Relaxed surfaces of Nb9Mo2C9 (P-1)

Miller indices refer to the conventional cell with roughly a = 5.4 Å, b = 7.0 Å, c = 7.0 Å, alpha = 107.5°, beta = 82.6°, gamma = 75.0°. A slab's termination, or an adsorbate's site, needn't be the most stable one. Unless it was free, the lattice is the bulk crystal's, which may come from another functional.

A (130) slab (45 C, 10 Mo and 45 Nb atoms), relaxed in r2SCAN:
100
Lattice="6.9789 0 0 -3.0351 15.5302 0 0 0 24.0225" pbc="T T F"
C -1.576 11.333 7.431
C 2.539 12.737 7.448
C 0.038 0.003 7.511
C 4.088 1.393 7.47
C 1.385 2.888 7.495
C 5.429 4.257 7.465
C -0.14 7.037 7.477
C 3.993 8.422 7.453
C 1.211 9.884 7.518
Nb 1.921 14.906 7.646
Nb 6.213 2.161 7.672
Nb 0.507 4.893 7.682
Nb 4.816 6.375 7.66
Nb 1.887 7.903 7.704
Nb -0.935 9.183 7.682
Nb 3.331 10.588 7.657
Nb 0.549 11.864 7.687
Nb -2.42 13.352 7.669
Mo 1.99 0.906 7.763
Mo 3.487 3.367 7.788
Nb 6.973 0.009 9.734
C 0.589 4.955 9.744
Mo 4.016 8.387 9.683
C -2.339 13.414 9.746
C 1.829 14.843 9.745
C 2.049 0.736 9.777
Nb 4.144 1.379 9.8
C 6.238 2.153 9.76
Nb 1.334 2.844 9.816
Nb 5.448 4.268 9.758
C 4.733 6.376 9.761
Nb -0.147 7.085 9.814
C 1.961 7.797 9.796
C -0.879 9.195 9.777
Nb -1.641 11.274 9.794
C 0.443 11.988 9.768
Nb 2.535 12.774 9.809
Mo 2.681 5.778 9.891
Nb 1.243 9.894 9.851
Nb -0.268 14.119 9.86
Mo -2.329 13.272 11.839
Nb 0.625 4.955 11.877
Nb 2.058 0.739 11.994
C 4.103 1.416 12.01
Nb 6.165 2.254 12.025
C 1.292 2.834 12.025
C 5.473 4.26 12.011
C 2.674 5.687 11.997
Nb 4.781 6.267 11.998
C -0.137 7.105 12.013
Nb 1.908 7.781 12.028
Nb -0.88 9.222 11.984
C 1.216 9.9 12.044
C -1.652 11.288 12.002
Nb 0.466 12.025 12.011
C 2.584 12.763 12.02
C -0.284 14.151 11.979
Nb 1.812 14.829 12.038
Nb 3.341 3.566 12.145
Mo 3.261 10.779 12.183
Mo 1.286 2.742 14.132
C 2.006 0.723 14.227
Nb 4.114 1.435 14.209
Nb 2.633 5.677 14.206
Nb -0.177 7.142 14.223
C 1.918 7.785 14.246
Nb 1.2 9.932 14.163
Nb -1.603 11.277 14.214
Nb 2.573 12.777 14.229
Nb -0.311 14.157 14.171
C 1.811 14.856 14.245
Mo 6.93 0.134 14.34
C 6.213 2.145 14.262
C 3.377 3.566 14.279
Nb 5.498 4.253 14.265
C 4.707 6.368 14.262
Nb 3.973 8.512 14.289
C -0.898 9.208 14.277
C 3.271 10.637 14.277
C 0.488 12.063 14.254
Mo 0.48 5.154 16.234
Nb 2.08 0.618 16.318
Nb 3.46 3.628 16.341
Mo 1.977 7.615 16.26
Nb 0.383 12.187 16.336
Nb 1.867 14.868 16.341
Nb 6.129 2.146 16.362
Nb 4.732 6.359 16.35
Nb -0.989 9.145 16.377
Nb 3.351 10.699 16.353
Nb -2.399 13.463 16.366
C 4.107 1.484 16.545
C 2.582 5.632 16.527
C 3.929 8.517 16.512
C -0.279 14.167 16.505
C 6.952 0.099 16.569
C 5.516 4.263 16.557
C -0.122 7.128 16.553
C -1.607 11.314 16.575
C 2.507 12.718 16.591

A (1-13) slab (45 C, 10 Mo and 45 Nb atoms), relaxed in r2SCAN:
100
Lattice="10.0185 0 0 -3.0531 10.9976 0 0 0 23.6682" pbc="T T F"
C 9.94 0.026 7.287
C 4.018 1.999 7.331
C 7.952 3.991 7.322
C -0.024 10.013 7.286
C 0.937 3.02 7.446
C 4.963 5.047 7.384
C 1.952 6.069 7.409
C -1.079 7.043 7.396
C 5.946 8.032 7.357
Nb 1.904 0.989 7.537
Nb 9.065 2.087 7.522
Nb 4.034 6.914 7.547
Nb 0.794 7.968 7.542
Mo 4.722 0.108 7.591
Nb 5.92 3.202 7.553
Nb 2.929 4.011 7.566
Nb -0.101 5.041 7.573
Nb 6.995 6.092 7.648
Nb -2.053 9.004 7.604
Mo 5.211 9.922 7.631
C 4.948 0.022 9.592
C 1.947 1.042 9.619
Nb 6.978 0.994 9.627
C 8.975 2.032 9.611
C 5.958 3.032 9.624
Nb 8.001 3.975 9.647
Nb 1.942 6.05 9.628
C 3.952 7.036 9.62
C 0.91 8.015 9.615
Mo 5.837 8.051 9.637
Nb -0.079 10.027 9.606
C 4.935 9.998 9.613
Nb 9.951 0.073 9.657
Nb 3.924 2.043 9.665
Nb 0.965 3.065 9.671
C 2.934 4.043 9.685
C -0.051 5.047 9.665
Nb 4.866 5.014 9.687
Mo -0.956 6.976 9.675
Nb 2.929 9.016 9.658
Nb 4.99 0.068 11.749
Nb 2.001 0.921 11.837
C 6.971 1.045 11.822
Nb 8.888 1.985 11.846
Nb 5.959 3.031 11.756
C 7.962 4.029 11.82
C 4.92 5.028 11.848
Mo -0.263 5.097 11.802
C -1.093 7.017 11.801
Nb 3.994 7.072 11.822
C 5.911 8.011 11.846
Nb 0.863 8.136 11.831
C 2.908 9.036 11.808
C -0.095 10.027 11.834
Nb 4.914 10.027 11.834
C 9.974 0.02 11.86
C 3.956 2.039 11.867
Mo 3.127 3.959 11.866
Nb 6.923 6.025 11.912
Nb -2.126 8.989 11.919
Nb 9.953 0.04 14.01
Mo 7.045 1.006 14.032
C 8.93 2.021 14.048
Mo 3.82 2.08 13.994
Nb 0.921 3.007 14.041
C 2.914 4.01 14.003
Nb 8.016 4.043 13.981
C -0.07 5.013 13.983
Nb 4.881 5.081 14.021
Nb 1.898 5.992 13.997
C 6.923 6.025 14.044
Nb -1.06 7.014 14.003
C 0.916 8.015 14.049
Nb 5.904 8.063 14.041
Nb 2.931 8.984 14.011
C 1.954 1.042 14.053
C 3.907 7.025 14.057
C -2.084 9.035 14.077
Nb -0.111 10.027 14.062
C 4.894 10.056 14.055
Nb 5.887 2.964 16.02
Mo 4.617 10.132 16.037
Nb 4.917 0.052 16.064
Nb 2.07 1.089 16.126
Nb 8.848 2.142 16.121
Nb 2.964 4.016 16.095
Nb -0.065 5.045 16.103
Nb 6.962 5.854 16.115
Nb 3.817 6.97 16.146
Nb 0.959 8.068 16.131
Mo -1.858 8.949 16.077
C 1.926 6.037 16.222
C 6.936 1.024 16.311
C 3.942 2.013 16.272
C 0.912 2.988 16.259
C 7.919 4.01 16.285
C 4.93 5.066 16.346
C -1.155 7.057 16.337
C 2.942 9.031 16.382
C -0.165 10.041 16.382

A (20-1) slab (45 C, 10 Mo and 45 Nb atoms), relaxed in r2SCAN:
100
Lattice="7.0654 0 0 -2.7214 15.3061 0 0 0 24.0532" pbc="T T F"
C -1.977 13.184 7.45
C 2.155 0.662 7.489
C 6.378 2.084 7.496
C 3.591 3.567 7.499
C 0.738 4.871 7.48
C 2.215 7.586 7.483
C -0.637 9.027 7.456
C 3.596 10.455 7.5
C 2.223 14.509 7.493
Nb 4.281 1.358 7.675
Nb 1.464 2.752 7.706
Nb 5.725 4.069 7.681
Nb 0.175 6.983 7.682
Nb 4.277 8.377 7.693
Nb 1.536 9.646 7.674
Nb -1.429 11.073 7.68
Nb 0.048 13.988 7.673
Nb -2.713 15.304 7.687
Mo 2.702 5.47 7.753
Mo 3.11 12.611 7.78
C 4.312 8.297 9.75
Nb -0.634 9.008 9.725
Mo 2.19 14.555 9.687
Nb 2.219 0.674 9.839
C 4.278 1.361 9.786
Nb 6.394 2.018 9.838
C 1.463 2.764 9.777
Nb 3.595 3.466 9.808
C 5.724 4.142 9.757
Nb 0.713 4.869 9.814
C 0.058 6.939 9.779
Nb 2.189 7.594 9.808
C 1.508 9.689 9.755
Nb 3.61 10.438 9.826
C -1.324 11.144 9.772
C 2.945 12.542 9.796
Nb -1.997 13.238 9.812
C 0.142 13.903 9.772
Mo 5.063 6.269 9.905
Nb 0.815 11.83 9.931
Mo 4.21 8.238 11.841
Nb 1.451 2.75 11.899
C 2.174 0.675 12.045
Nb 4.27 1.391 12.037
C 6.406 2.017 12.045
C 3.602 3.427 12.029
Nb 5.72 4.148 12.027
C 0.772 4.868 12.024
C 5.033 6.278 12.008
Nb 0.104 6.904 12.016
C 2.199 7.62 12.008
Nb 1.599 9.707 12.026
C 3.642 10.39 12.036
Nb -1.333 11.094 12.017
C 0.826 11.801 12.027
Nb 2.985 12.507 12.037
C -1.989 13.211 12.018
Nb 0.054 13.894 12.028
Mo 0.164 0.057 12.212
Nb 2.923 5.546 12.154
Mo 6.377 2.026 14.148
Nb 0.838 11.771 14.123
Nb 2.185 0.701 14.245
Nb 3.661 3.426 14.239
Nb 0.779 4.829 14.245
Nb 5.046 6.277 14.215
Nb 2.155 7.621 14.214
Nb 3.65 10.363 14.241
Nb -1.958 13.164 14.227
C 4.316 1.356 14.275
C 5.715 4.153 14.296
C 2.91 5.531 14.276
C 0.096 6.934 14.268
C 1.511 9.698 14.281
C -1.293 11.059 14.258
C 2.976 12.457 14.281
C 0.144 13.913 14.298
Nb 2.286 14.593 14.328
C -2.659 15.304 14.303
Mo -0.537 9.046 14.366
Mo 1.672 2.825 16.3
Nb 2.909 5.543 16.347
Mo -1.457 10.99 16.273
Nb 4.199 1.312 16.372
Nb 5.714 4.226 16.372
Nb 0.093 6.937 16.378
Nb 4.365 8.297 16.366
Nb 1.604 9.613 16.381
Nb 3.082 12.528 16.373
Nb 0.117 13.955 16.38
Nb -2.625 15.224 16.36
C 2.159 0.709 16.57
C 3.636 3.424 16.574
C 0.783 4.728 16.554
C 5.062 6.212 16.557
C 2.219 7.633 16.564
C -0.57 9.093 16.56
C 3.629 10.417 16.604
C -1.943 13.146 16.554
C 2.289 14.574 16.598
